Relaxed structures from a DFT study of gaseous TiCl3(StBu); name: (tert-butanethiolato)trichlorotitanium

They can include metastable forms and fragments. An ion may have rearranged or come apart. Learned potentials proposed many of the starting structures.

The neutral form of TiCl3(StBu) (4 C, 3 Cl, 9 H, 1 S and 1 Ti atoms, singlet), relaxed in ωB97X-D3(BJ):
18
pbc="F F F"
Ti -1.497 1.193 -1.946
Cl -2.634 -0.569 -2.543
Cl 0.361 1.31 -3.079
Cl -2.696 2.976 -2.195
C 0.078 -1.312 -0.339
C 0.216 -0.108 0.593
C -0.045 -0.526 2.043
C 1.592 0.545 0.455
S -1.066 1.182 0.223
H 0.294 -1.048 -1.385
H -0.93 -1.747 -0.287
H 0.805 -2.085 -0.039
H -1.042 -0.98 2.152
H 0.021 0.335 2.725
H 0.711 -1.268 2.35
H 1.774 0.879 -0.576
H 1.687 1.413 1.124
H 2.372 -0.187 0.724

The cation of TiCl3(StBu) (4 C, 3 Cl, 9 H, 1 S and 1 Ti atoms, charge +1, doublet), relaxed in ωB97X-D3(BJ):
18
pbc="F F F"
Ti -0.9 0.74 -2.619
Cl -1.517 -1.222 -3.153
Cl 1.14 1.218 -2.998
Cl -2.235 2.238 -3.296
C 0.5 -1.263 -0.154
C 0.003 -0.072 0.663
C -0.645 -0.509 1.983
C 1.12 0.967 0.908
S -1.264 0.896 -0.227
H 0.992 -0.953 -1.088
H -0.311 -1.968 -0.384
H 1.252 -1.801 0.445
H -1.474 -1.212 1.812
H -1.018 0.351 2.558
H 0.118 -1.022 2.587
H 1.59 1.302 -0.027
H 0.759 1.841 1.471
H 1.889 0.467 1.519

The anion of TiCl3(StBu) (4 C, 3 Cl, 9 H, 1 S and 1 Ti atoms, charge -1, doublet), relaxed in ωB97X-D3(BJ):
18
pbc="F F F"
Ti -1.52 1.16 -2.004
Cl -2.791 -0.663 -2.545
Cl 0.462 1.337 -3.146
Cl -2.724 3.076 -2.356
C 0.077 -1.288 -0.325
C 0.206 -0.093 0.623
C -0.013 -0.556 2.069
C 1.593 0.543 0.481
S -1.071 1.182 0.259
H 0.281 -0.997 -1.367
H -0.934 -1.72 -0.284
H 0.808 -2.071 -0.051
H -1.008 -1.014 2.184
H 0.05 0.296 2.765
H 0.753 -1.299 2.357
H 1.751 0.899 -0.547
H 1.697 1.403 1.161
H 2.382 -0.194 0.725

The neutral form of TiCl2(StBu) (4 C, 2 Cl, 9 H, 1 S and 1 Ti atoms, doublet), relaxed in ωB97X-D3(BJ):
17
pbc="F F F"
Ti -1.622 0.422 1.864
Cl -2.829 2.28 1.688
Cl -2.248 -1.372 3.016
C -0.95 -0.291 -0.408
C 0.521 0.038 -0.121
C 1.368 -1.23 -0.233
C 1.009 1.119 -1.088
S 0.616 0.68 1.603
H -1.597 0.615 -0.371
H -1.104 -0.685 -1.424
H -1.335 -1.101 0.253
H 1.33 -1.631 -1.261
H 1.011 -2.006 0.462
H 2.417 -1.012 0.014
H 2.05 1.391 -0.861
H 0.965 0.755 -2.129
H 0.396 2.029 -1.004

The cation of TiCl2(StBu) (4 C, 2 Cl, 9 H, 1 S and 1 Ti atoms, charge +1, singlet), relaxed in ωB97X-D3(BJ):
17
pbc="F F F"
Ti -1.423 0.415 1.572
Cl -2.219 2.392 1.409
Cl -2.362 -0.797 3.05
C -0.989 -0.481 -0.409
C 0.463 -0.014 -0.053
C 1.39 -1.218 -0.282
C 0.835 1.199 -0.905
S 0.708 0.422 1.762
H -1.754 0.336 -0.513
H -0.978 -0.89 -1.428
H -1.365 -1.331 0.211
H 1.361 -1.502 -1.346
H 1.092 -2.083 0.329
H 2.425 -0.953 -0.026
H 1.865 1.514 -0.685
H 0.778 0.938 -1.974
H 0.169 2.053 -0.713

The anion of TiCl2(StBu) (4 C, 2 Cl, 9 H, 1 S and 1 Ti atoms, charge -1, triplet), relaxed in ωB97X-D3(BJ):
17
pbc="F F F"
Ti -1.62 0.537 2.059
Cl -3.03 2.423 1.74
Cl -2.567 -1.442 2.98
C -0.912 -0.321 -0.379
C 0.562 0.025 -0.126
C 1.418 -1.234 -0.291
C 1.012 1.103 -1.117
S 0.738 0.662 1.592
H -1.556 0.577 -0.281
H -1.081 -0.697 -1.403
H -1.262 -1.115 0.306
H 1.34 -1.635 -1.32
H 1.096 -2.014 0.417
H 2.476 -1.008 -0.085
H 2.06 1.386 -0.926
H 0.931 0.743 -2.16
H 0.395 2.009 -1.007
